Relaxed point defects in HgCdSeS (R3m)

Each is one defect in a periodic cell, named by the atoms that it adds and removes. Nearby atoms may have rearranged, and its site needn't be the most stable one. Unless it was free, the lattice is the bulk crystal's, which may come from another functional.

One interstitial N atom (Cd12Hg12NS12Se12, charge -3), relaxed in r2SCAN:
49
Lattice="-8.5252 2.461 -6.9658 -2.1313 -8.6135 -6.9658 -10.6565 1.2305 6.9658" pbc="T T T"
S -10.693 -6.175 -11.387
Cd -10.676 -3.761 -10.548
Se -6.562 -3.789 -8.141
Se -10.697 -3.752 -7.875
Se -15.019 -3.628 -7.863
Se -4.21 -7.017 -7.797
Se -8.181 -0.139 -7.798
Hg -10.496 -1.198 -7.152
Hg -12.914 -5.031 -7.138
Hg -17.155 -4.994 -6.95
Hg -8.525 -4.923 -6.876
S -12.766 -4.936 -4.529
S -14.946 -1.248 -4.487
S -10.653 -1.194 -4.546
S -12.753 2.439 -4.549
S -17.061 -4.993 -4.4
S -19.251 -1.205 -4.404
S -8.546 -4.937 -4.32
S -4.311 -5.111 -4.108
S -6.577 -1.179 -4.109
Cd -12.759 -2.478 -3.871
Cd -14.918 1.261 -3.874
Cd -17.121 -2.499 -3.777
Cd -4.235 -2.446 -3.836
Cd -6.445 -6.273 -3.559
Cd -10.696 -6.176 -3.647
Cd -8.647 -2.449 -3.559
Cd -10.686 1.211 -3.649
Cd -6.462 1.248 -3.583
Cd -14.842 -6.042 -3.495
Se -12.581 -2.478 -1.299
Se -14.829 1.418 -1.3
Se -4.1 -2.372 -1.098
Se -10.741 -6.198 -0.983
Se -10.895 1.097 -0.972
Se -8.515 -2.571 -0.897
Se -6.467 1.224 -0.911
Hg -8.688 -0.047 -0.17
Hg -4.156 0.118 -0.191
Hg -6.183 -3.57 -0.102
Hg -0.192 -0.111 -0.135
Hg -10.765 -3.74 0.009
Hg -14.857 -3.227 0.174
Hg -16.614 -0.179 0.171
Hg -13.039 -0.144 0.21
N -14.815 -1.173 0.958
S -8.526 0.024 2.437
S -12.545 0.14 2.963
Cd -10.524 -1.222 3.469

One interstitial N atom (Cd12Hg12NS12Se12, charge -1), loosely relaxed in r2SCAN:
49
Lattice="-8.5252 2.461 -6.9658 -2.1313 -8.6135 -6.9658 -10.6565 1.2305 6.9658" pbc="T T T"
Hg -10.698 -6.078 -13.67
S -10.906 -6.04 -10.495
Cd -10.705 -3.536 -10.488
Se -8.464 0.072 -8.052
Se -6.383 -3.756 -8.031
Se -14.85 -3.686 -8.031
Se -4.186 -7.476 -7.949
Se -10.671 -3.476 -7.805
Hg -17.007 -4.909 -7.08
Hg -8.607 -4.948 -7.122
Hg -12.732 -4.917 -6.981
Hg -6.48 -1.303 -7.042
Hg -10.511 -1.003 -6.841
N -7.893 1.926 -4.807
S -16.802 -4.941 -4.497
S -8.502 -4.883 -4.516
S -4.271 -4.918 -4.507
S -6.338 -1.395 -4.475
S -19.192 -1.297 -4.476
S -12.956 2.501 -4.49
S -12.693 -4.887 -4.4
S -14.924 -1.24 -4.443
S -10.662 -1.123 -4.307
Cd -6.104 1.095 -3.963
Cd -10.569 -6.162 -3.71
Cd -6.401 -6.125 -3.734
Cd -17.052 -2.511 -3.724
Cd -12.781 -2.433 -3.672
Cd -8.538 -2.446 -3.675
Cd -15.019 1.213 -3.685
Cd -14.749 -6.191 -3.648
Cd -4.238 -2.533 -3.622
Cd -10.934 1.323 -3.531
Se -6.391 1.249 -1.205
Se -10.634 -6.219 -1.077
Se -8.512 -2.475 -1.01
Se -4.213 -2.464 -0.968
Se -12.76 -2.443 -1.002
Se -14.959 1.199 -1.017
Se -10.764 1.21 -0.842
Hg -8.502 0.031 -0.159
Hg -10.66 -3.796 -0.113
Hg -14.896 -3.748 -0.133
Hg -6.368 -3.7 -0.056
Hg -4.363 0.052 -0.119
Hg -12.902 -0.023 0.09
S -8.553 0.005 2.454
S -12.779 -0.045 2.63
Cd -10.624 -1.309 3.24

One interstitial N atom (Cd12Hg12NS12Se12, charge +1, atomic moments summing to 1.3 μB), loosely relaxed in r2SCAN:
49
Lattice="-8.5252 2.461 -6.9658 -2.1313 -8.6135 -6.9658 -10.6565 1.2305 6.9658" pbc="T T T"
Hg -10.66 -6.148 -13.891
S -10.673 -6.166 -11.357
Cd -10.676 -3.682 -10.699
Se -4.252 -7.431 -8.012
Se -14.891 -3.791 -7.979
Se -10.704 -3.782 -8.02
Se -6.429 -3.705 -8.006
Se -8.544 0.04 -8.011
Hg -17.089 -4.971 -7.014
Hg -8.534 -4.924 -6.973
Hg -12.793 -5.008 -6.898
Hg -10.303 -1.522 -6.87
S -4.285 -4.999 -4.536
S -14.953 -1.249 -4.497
S -6.47 -1.214 -4.53
S -12.821 -4.962 -4.376
S -17.067 -4.931 -4.45
S -8.545 -4.935 -4.416
S -10.663 -1.255 -4.38
S -19.199 -1.242 -4.449
S -12.81 2.466 -4.364
Cd -4.419 -2.556 -3.866
Cd -14.983 -6.209 -3.715
Cd -6.403 -6.13 -3.661
Cd -17.076 -2.476 -3.695
Cd -12.838 -2.479 -3.734
Cd -8.514 -2.48 -3.667
Cd -14.96 1.192 -3.723
Cd -10.667 1.219 -3.669
Cd -6.391 1.207 -3.734
Cd -10.672 -6.162 -3.649
N -5.037 -2.904 -1.71
Se -12.81 -2.444 -1.068
Se -14.907 1.211 -1.06
Se -6.49 1.238 -1.053
Se -10.672 -6.159 -0.993
Se -8.617 -2.374 -1.018
Se -10.708 1.198 -1.004
Se -4 -2.312 -0.442
Hg -14.927 -3.716 -0.156
Hg -6.8 -3.908 -0.058
Hg -17.06 0.01 -0.145
Hg -10.732 -3.699 -0.047
Hg -12.841 -0.037 0.014
Hg -8.594 0.049 0.071
Hg -4.349 0.443 0.119
S -12.894 -0.065 2.57
S -8.573 -0.011 2.592
Cd -10.733 -1.259 3.252

One interstitial N atom (Cd12Hg12NS12Se12, charge +3), loosely relaxed in r2SCAN:
49
Lattice="-8.5252 2.461 -6.9658 -2.1313 -8.6135 -6.9658 -10.6565 1.2305 6.9658" pbc="T T T"
N -10.345 -6.311 -10.518
Cd -10.548 -2.819 -10.439
S -11.462 -5.735 -9.735
Se -14.968 -3.631 -8.051
Se -8.473 -0.214 -8.071
Se -10.698 -3.833 -7.991
Se -6.34 -3.644 -7.992
Se -4.277 -7.297 -7.943
Hg -8.42 -4.943 -7.082
Hg -17.031 -4.935 -6.96
Hg -10.694 -1.115 -6.984
Hg -13.092 -4.813 -6.8
S -8.422 -4.925 -4.516
S -4.251 -4.845 -4.474
S -10.66 -1.505 -4.497
S -19.041 -1.174 -4.549
S -6.4 -1.163 -4.453
S -12.754 -5.065 -4.371
S -17.042 -4.892 -4.44
S -14.881 -1.235 -4.432
S -12.789 2.42 -4.392
Cd -15 1.234 -3.776
Cd -6.338 -6.159 -3.733
Cd -10.49 -6.15 -3.742
Cd -12.869 -2.625 -3.74
Cd -17.001 -2.457 -3.667
Cd -8.416 -2.527 -3.687
Cd -4.31 -2.389 -3.718
Cd -14.979 -6.149 -3.646
Cd -11.387 0.602 -3.467
Cd -6.223 1.182 -3.525
Se -10.608 -6.201 -1.073
Se -8.543 -2.515 -1.056
Se -4.279 -2.505 -1.06
Se -12.705 -2.343 -1.085
Se -14.855 1.287 -1.096
Se -10.552 1.302 -1.056
Se -6.233 1.176 -0.9
Hg -8.406 -0.078 -0.169
Hg -10.722 -3.758 -0.141
Hg -14.818 -3.562 -0.077
Hg -6.439 -3.659 0.01
Hg -4.109 -0.133 0.045
Hg -16.893 0.023 -0.008
Hg -12.987 -0.033 0.125
S -8.492 0.057 2.415
S -12.747 0.002 2.594
Cd -10.534 -1.193 3.159
Hg -10.698 1.104 6.143

One interstitial N atom (Cd12Hg12NS12Se12, charge -2, atomic moments summing to 0.7 μB), loosely relaxed in r2SCAN:
49
Lattice="-8.5252 2.461 -6.9658 -2.1313 -8.6135 -6.9658 -10.6565 1.2305 6.9658" pbc="T T T"
S -10.694 -6.182 -11.4
Cd -10.665 -3.768 -10.572
Se -6.531 -3.764 -8.088
Se -10.698 -3.746 -7.905
Se -14.994 -3.63 -7.894
Se -4.227 -7.067 -7.836
Se -8.234 -0.125 -7.842
Hg -12.897 -5.009 -7.095
Hg -10.522 -1.213 -7.131
Hg -17.13 -4.941 -6.951
Hg -8.543 -4.932 -6.905
S -12.76 -4.9 -4.489
S -14.936 -1.239 -4.481
S -10.663 -1.196 -4.528
S -12.763 2.43 -4.532
S -17.06 -4.968 -4.396
S -19.231 -1.217 -4.4
S -8.545 -4.937 -4.35
S -4.313 -5.12 -4.153
S -6.566 -1.189 -4.18
Cd -4.237 -2.465 -3.814
Cd -12.766 -2.444 -3.795
Cd -14.897 1.243 -3.8
Cd -10.688 -6.172 -3.653
Cd -17.091 -2.48 -3.746
Cd -6.46 -6.27 -3.588
Cd -8.647 -2.463 -3.595
Cd -10.686 1.214 -3.647
Cd -6.456 1.253 -3.611
Cd -14.851 -6.045 -3.535
Se -12.618 -2.448 -1.183
Se -14.829 1.378 -1.194
Se -4.114 -2.379 -1.1
Se -10.738 -6.194 -0.985
Se -10.862 1.121 -0.966
Se -8.503 -2.545 -0.933
Se -6.462 1.218 -0.943
Hg -4.178 0.102 -0.169
Hg -6.205 -3.583 -0.101
Hg -0.188 -0.108 -0.127
Hg -8.663 -0.041 -0.13
Hg -10.708 -3.743 0.012
Hg -14.891 -3.298 0.211
Hg -16.692 -0.17 0.191
Hg -13.016 -0.128 0.196
N -14.836 -1.183 0.955
S -8.496 0.015 2.472
S -12.555 0.133 2.789
Cd -10.53 -1.229 3.425

One interstitial N atom (Cd12Hg12NS12Se12, charge +2, atomic moments summing to 0.6 μB), relaxed in r2SCAN:
49
Lattice="-8.5252 2.461 -6.9658 -2.1313 -8.6135 -6.9658 -10.6565 1.2305 6.9658" pbc="T T T"
N -10.242 -6.456 -11.062
Cd -10.631 -2.989 -10.438
S -11.199 -5.944 -10.018
Se -14.901 -3.667 -7.988
Se -6.371 -3.653 -7.991
Se -8.486 -0.153 -7.994
Se -4.275 -7.345 -7.922
Se -10.628 -3.669 -7.913
Hg -16.995 -4.947 -6.979
Hg -12.848 -4.92 -6.992
Hg -8.457 -4.938 -7.03
Hg -10.733 -1.15 -6.959
S -8.47 -4.896 -4.466
S -4.291 -4.863 -4.48
S -19.103 -1.199 -4.494
S -12.752 -4.998 -4.442
S -16.963 -4.896 -4.436
S -10.673 -1.348 -4.428
S -14.896 -1.222 -4.42
S -6.386 -1.232 -4.444
S -12.901 2.491 -4.426
Cd -10.563 -6.116 -3.707
Cd -6.381 -6.131 -3.666
Cd -12.843 -2.578 -3.735
Cd -17.018 -2.457 -3.671
Cd -8.483 -2.479 -3.664
Cd -4.288 -2.426 -3.692
Cd -15.042 1.232 -3.728
Cd -14.893 -6.151 -3.637
Cd -6.127 1.129 -3.609
Cd -11.347 0.828 -3.481
Se -12.77 -2.387 -1.062
Se -14.858 1.259 -1.052
Se -10.57 -6.146 -1.026
Se -8.529 -2.5 -1.02
Se -4.296 -2.471 -1.032
Se -10.637 1.19 -0.978
Se -6.327 1.223 -0.974
Hg -10.735 -3.688 -0.104
Hg -14.881 -3.615 -0.094
Hg -8.444 -0.069 -0.085
Hg -6.43 -3.699 0.007
Hg -4.228 -0.073 -0.007
Hg -16.921 0.015 -0.011
Hg -12.886 -0.022 0.106
S -8.545 0.06 2.487
S -12.761 -0.006 2.609
Cd -10.586 -1.222 3.251
Hg -10.629 1.15 6.277

One interstitial Co atom (Cd12CoHg12S12Se12, charge +3, atomic moments summing to 3.5 μB), relaxed in r2SCAN:
49
Lattice="-8.5252 2.461 -6.9658 -2.1313 -8.6135 -6.9658 -10.6565 1.2305 6.9658" pbc="T T T"
S -10.635 -6.136 -11.322
Cd -10.619 -3.663 -10.656
Se -4.257 -7.531 -7.953
Se -10.665 -3.743 -8.001
Se -6.478 -3.738 -8.002
Se -14.843 -3.625 -7.993
Se -8.659 0.089 -7.95
Hg -12.816 -4.946 -6.966
Hg -8.612 -4.971 -6.907
Hg -16.959 -4.772 -6.936
Hg -21.106 -4.8 -6.835
Hg -10.698 -1.456 -6.831
Hg -15.063 -1.306 -6.829
S -4.261 -4.972 -4.422
S -17.035 -4.88 -4.405
S -12.768 -4.931 -4.429
S -8.525 -4.921 -4.392
S -19.138 -1.232 -4.4
S -6.438 -1.201 -4.426
S -14.848 -1.189 -4.345
S -10.661 -1.215 -4.346
S -12.773 2.453 -4.344
Cd -6.416 -6.155 -3.688
Cd -14.91 -6.052 -3.711
Cd -10.657 -6.148 -3.698
Cd -12.761 -2.512 -3.659
Cd -8.542 -2.476 -3.693
Cd -4.413 -2.547 -3.708
Cd -16.994 -2.429 -3.692
Cd -10.622 1.248 -3.651
Cd -14.948 1.276 -3.655
Cd -6.353 1.253 -3.696
Co -2.132 -1.222 -1.781
Se -10.593 -6.109 -1.031
Se -12.731 -2.622 -0.98
Se -8.439 -2.421 -1.028
Se -4.155 -2.389 -1.007
Se -10.68 1.217 -0.983
Se -6.441 1.244 -1.037
Se -15.024 1.362 -0.978
Hg -12.914 -0.075 -0.654
Hg -10.486 -3.683 0.035
Hg -14.986 -3.478 0.043
Hg -16.898 -0.158 0.036
Hg -8.569 -0.009 0.004
Hg -4.482 0.085 0.145
S -8.518 0.026 2.539
S -12.815 -0.02 2.885
Cd -10.555 -1.27 3.261

One interstitial Co atom (Cd12CoHg12S12Se12, charge +1, atomic moments summing to 1.9 μB), relaxed in r2SCAN:
49
Lattice="-8.5252 2.461 -6.9658 -2.1313 -8.6135 -6.9658 -10.6565 1.2305 6.9658" pbc="T T T"
S -10.646 -6.146 -11.429
Cd -10.647 -3.686 -10.713
Se -14.921 -3.554 -8.085
Se -4.291 -7.441 -8.015
Se -10.674 -3.723 -8.048
Se -8.591 0.008 -8.016
Se -6.4 -3.693 -7.818
Hg -12.827 -4.934 -7.077
Hg -10.712 -1.291 -7.081
Hg -8.589 -4.958 -7.009
Hg -17.072 -4.759 -6.951
Hg -14.882 -1.213 -6.09
S -12.805 -4.914 -4.495
S -8.544 -4.933 -4.456
S -4.24 -4.921 -4.49
S -10.67 -1.209 -4.5
S -6.383 -1.21 -4.49
S -12.777 2.439 -4.499
S -17.026 -4.876 -4.414
S -19.131 -1.231 -4.415
Cd -10.687 -6.173 -3.772
Cd -6.377 -6.173 -3.832
Cd -8.535 -2.436 -3.833
Cd -4.235 -2.444 -3.819
Cd -14.913 -6.161 -3.709
S -14.874 -1.205 -3.746
Cd -10.642 1.24 -3.706
Cd -6.385 1.237 -3.747
Cd -12.615 -2.558 -3.545
Cd -17.153 -2.518 -3.466
Cd -14.917 1.427 -3.544
Co -6.386 -3.689 -1.561
Se -10.683 -6.166 -1.094
Se -8.406 -2.534 -1.12
Se -4.365 -2.519 -1.111
Se -6.431 1.232 -1.082
Se -10.689 1.212 -1.046
Se -12.663 -2.523 -0.911
Se -14.911 1.372 -0.91
Hg -14.875 -3.758 -0.112
Hg -12.851 -0.036 -0.09
Hg -8.556 -0.031 -0.116
Hg -4.344 -0.017 -0.114
Hg -17.087 0.075 -0.112
Hg -10.526 -3.787 0.013
S -12.767 0.013 2.49
S -8.526 -0.021 2.468
Cd -10.662 -1.219 3.256
Hg -10.67 1.225 6.918

One interstitial Co atom (Cd12CoHg12S12Se12, charge -1), relaxed in r2SCAN:
49
Lattice="-8.5252 2.461 -6.9658 -2.1313 -8.6135 -6.9658 -10.6565 1.2305 6.9658" pbc="T T T"
S -10.674 -6.166 -11.463
Cd -10.662 -3.703 -10.726
Se -14.982 -3.396 -8.172
Se -10.74 -3.691 -8.062
Se -4.289 -7.384 -8.034
Se -8.59 -0.024 -8.034
Se -6.478 -3.731 -7.792
Hg -8.708 -5.006 -7.054
Hg -12.999 -4.847 -7.149
Hg -10.77 -1.249 -7.066
Hg -16.974 -4.671 -7.003
Hg -14.717 -1.175 -5.841
S -8.593 -4.963 -4.496
S -12.821 -4.91 -4.51
S -4.262 -4.944 -4.516
S -10.697 -1.237 -4.478
S -6.411 -1.219 -4.517
S -12.806 2.414 -4.489
S -17.053 -4.879 -4.425
S -19.147 -1.256 -4.433
Cd -4.239 -2.449 -3.898
Cd -10.726 -6.2 -3.755
Cd -6.417 -6.182 -3.85
Cd -8.55 -2.477 -3.822
Cd -6.405 1.227 -3.75
Cd -14.929 -6.162 -3.725
Cd -10.661 1.221 -3.686
Cd -12.631 -2.594 -3.47
Cd -17.172 -2.525 -3.456
S -14.895 -1.222 -3.463
Cd -14.954 1.419 -3.492
Co -6.183 -3.631 -1.229
Se -8.212 -2.652 -1.183
Se -4.291 -2.439 -1.25
Se -10.695 -6.157 -1.087
Se -6.443 1.182 -1.089
Se -10.638 1.251 -1.039
Se -14.919 1.405 -0.857
Se -12.607 -2.538 -0.839
Hg -8.577 -0.206 -0.193
Hg -12.803 0 -0.186
Hg -14.878 -3.682 -0.143
Hg -10.331 -3.714 -0.051
Hg -17.074 0.049 -0.138
Hg -4.31 -0.019 -0.114
S -12.757 0.02 2.434
S -8.535 -0.043 2.452
Cd -10.673 -1.239 3.24
Hg -10.676 1.214 6.85

One interstitial Co atom (Cd12CoHg12S12Se12, atomic moments summing to 1 μB), relaxed in r2SCAN:
49
Lattice="-8.5252 2.461 -6.9658 -2.1313 -8.6135 -6.9658 -10.6565 1.2305 6.9658" pbc="T T T"
S -10.648 -6.146 -11.452
Cd -10.647 -3.691 -10.714
Se -14.88 -3.574 -8.186
Se -10.68 -3.694 -8.051
Se -4.296 -7.441 -8.021
Se -8.593 0.008 -8.023
Se -6.423 -3.708 -7.772
Hg -12.849 -4.913 -7.09
Hg -10.808 -1.215 -7.145
Hg -8.635 -4.985 -7.03
Hg -16.968 -4.7 -6.966
Hg -14.99 -1.275 -5.853
S -12.793 -4.906 -4.489
S -8.545 -4.934 -4.474
S -4.229 -4.932 -4.525
S -10.691 -1.202 -4.546
S -6.385 -1.196 -4.523
S -12.782 2.414 -4.55
S -17.022 -4.863 -4.414
S -19.118 -1.233 -4.41
Cd -6.374 -6.193 -3.884
Cd -4.245 -2.452 -3.855
Cd -8.548 -2.425 -3.878
Cd -10.675 -6.166 -3.754
Cd -6.388 1.24 -3.752
Cd -14.907 -6.159 -3.712
Cd -10.65 1.236 -3.714
Cd -12.606 -2.547 -3.527
S -14.869 -1.203 -3.476
Cd -14.904 1.427 -3.528
Cd -17.156 -2.521 -3.419
Co -6.466 -3.736 -1.258
Se -4.464 -2.581 -1.206
Se -8.406 -2.491 -1.214
Se -10.643 -6.144 -1.073
Se -10.671 1.226 -1.055
Se -6.411 1.213 -1.088
Se -12.622 -2.532 -0.885
Se -14.905 1.411 -0.886
Hg -4.332 -0.143 -0.184
Hg -12.779 -7.372 -0.089
Hg -14.858 -3.745 -0.14
Hg -8.554 -0.06 -0.132
Hg -12.837 -0.023 -0.129
Hg -17.074 0.079 -0.138
Hg -10.429 -3.736 0.006
S -12.763 0.018 2.467
S -8.514 -0.015 2.473
Cd -10.658 -1.212 3.252

One interstitial Co atom (Cd12CoHg12S12Se12, charge +2, atomic moments summing to 2.7 μB), relaxed in r2SCAN:
49
Lattice="-8.5252 2.461 -6.9658 -2.1313 -8.6135 -6.9658 -10.6565 1.2305 6.9658" pbc="T T T"
S -10.631 -6.137 -11.306
Cd -10.626 -3.668 -10.635
Se -4.234 -7.505 -7.955
Se -10.642 -3.72 -7.977
Se -6.45 -3.72 -7.989
Se -14.842 -3.649 -7.982
Se -8.619 0.095 -7.951
Hg -12.78 -4.932 -6.97
Hg -8.573 -4.951 -6.907
Hg -16.963 -4.812 -6.937
Hg -4.338 -4.824 -6.942
Hg -10.674 -1.382 -6.862
Hg -6.344 -1.338 -6.944
Hg -21.118 -4.8 -6.839
Hg -15.072 -1.311 -6.85
S -4.264 -4.977 -4.423
S -17.037 -4.89 -4.399
S -12.763 -4.926 -4.425
S -8.524 -4.919 -4.382
S -19.147 -1.231 -4.394
S -14.866 -1.198 -4.352
S -10.662 -1.215 -4.351
S -6.442 -1.204 -4.423
S -12.777 2.45 -4.353
Cd -10.658 -6.15 -3.666
Cd -6.415 -6.162 -3.677
Cd -14.907 -6.07 -3.706
Cd -12.766 -2.502 -3.659
Cd -8.544 -2.472 -3.676
Cd -4.388 -2.534 -3.733
Cd -17.013 -2.439 -3.68
Cd -6.359 1.245 -3.668
Cd -14.944 1.271 -3.658
Cd -10.629 1.248 -3.645
Co -2.177 -1.254 -1.849
Se -10.573 -6.096 -1.007
Se -12.759 -2.61 -0.979
Se -8.455 -2.406 -1.015
Se -4.199 -2.428 -1.016
Se -10.676 1.223 -0.973
Se -15.033 1.336 -0.98
Se -6.412 1.256 -1.011
Hg -12.909 -0.07 -0.602
Hg -10.521 -3.66 0.035
Hg -8.535 0.023 0.001
Hg -4.404 0.052 0.101
S -8.517 0.027 2.545
S -12.818 -0.016 2.791
Cd -10.578 -1.257 3.266

One interstitial Co atom (Cd12CoHg12S12Se12, charge +4, atomic moments summing to 2.7 μB), loosely relaxed in r2SCAN:
49
Lattice="-8.5252 2.461 -6.9658 -2.1313 -8.6135 -6.9658 -10.6565 1.2305 6.9658" pbc="T T T"
S -10.616 -6.127 -11.298
Cd -10.617 -3.648 -10.665
Se -10.674 -3.731 -8
Se -6.486 -3.743 -8.001
Se -14.836 -3.624 -7.998
Se -4.248 -7.553 -7.947
Se -8.663 0.105 -7.946
Hg -12.83 -4.952 -6.962
Hg -8.627 -4.977 -6.912
Hg -16.967 -4.77 -6.935
Hg -21.096 -4.789 -6.804
Hg -10.702 -1.466 -6.811
Hg -15.096 -1.328 -6.799
S -4.266 -4.982 -4.442
S -17.026 -4.883 -4.406
S -12.765 -4.929 -4.43
S -8.526 -4.92 -4.401
S -19.132 -1.228 -4.402
S -6.449 -1.203 -4.441
S -14.848 -1.189 -4.332
S -10.665 -1.205 -4.345
S -12.771 2.444 -4.341
Cd -10.656 -6.15 -3.703
Cd -6.421 -6.16 -3.699
Cd -14.905 -6.052 -3.718
Cd -4.421 -2.552 -3.739
Cd -12.76 -2.513 -3.653
Cd -8.548 -2.477 -3.7
Cd -16.993 -2.431 -3.695
Cd -6.34 1.244 -3.699
Cd -14.95 1.28 -3.651
Cd -10.611 1.257 -3.654
Co -2.122 -1.224 -1.79
Se -10.581 -6.104 -1.029
Se -12.722 -2.611 -0.971
Se -8.429 -2.417 -1.032
Se -4.119 -2.372 -1.019
Se -10.672 1.225 -0.984
Se -6.444 1.241 -1.034
Se -15.019 1.365 -0.97
Hg -12.918 -0.072 -0.651
Hg -10.485 -3.69 0.038
Hg -14.99 -3.483 0.026
Hg -16.911 -0.162 0.026
Hg -8.578 -0.017 0.008
Hg -4.497 0.086 0.161
S -8.519 0.026 2.539
S -12.818 -0.018 2.887
Cd -10.559 -1.267 3.251
